Relaxed crystal structures

AlCrVO4 (Imma), relaxed in r2SCAN+U:
{"group": "Imma", "cell": {"a": 5.939, "b": 5.697, "c": 8.238}, "sites": [["Al", "4e", 0, 0.25, 0.3829], ["V", "4a", 0, 0, 0], ["Cr", "4d", 0.25, 0.25, 0.75], ["O", "8h", 0, -0.0076, 0.2553], ["O", "8i", 0.2574, 0.25, -0.0071]]}

GaCrVO4 (Imma), relaxed in r2SCAN+U:
{"group": "Imma", "cell": {"a": 6.015, "b": 5.769, "c": 8.361}, "sites": [["Ga", "4e", 0, 0.25, 0.3838], ["V", "4a", 0, 0, 0], ["Cr", "4d", 0.25, 0.25, 0.75], ["O", "8h", 0, -0.0146, 0.2517], ["O", "8i", 0.2501, 0.25, -0.0115]]}

MgCrMoO4 (Imma), relaxed in r2SCAN+U:
{"group": "Imma", "cell": {"a": 6.063, "b": 5.968, "c": 8.688}, "sites": [["Mg", "4e", 0, 0.25, 0.3787], ["Mo", "4a", 0, 0, 0], ["Cr", "4d", 0.25, 0.25, 0.75], ["O", "8h", 0, -0.0244, 0.2449], ["O", "8i", 0.247, 0.25, -0.0199]]}
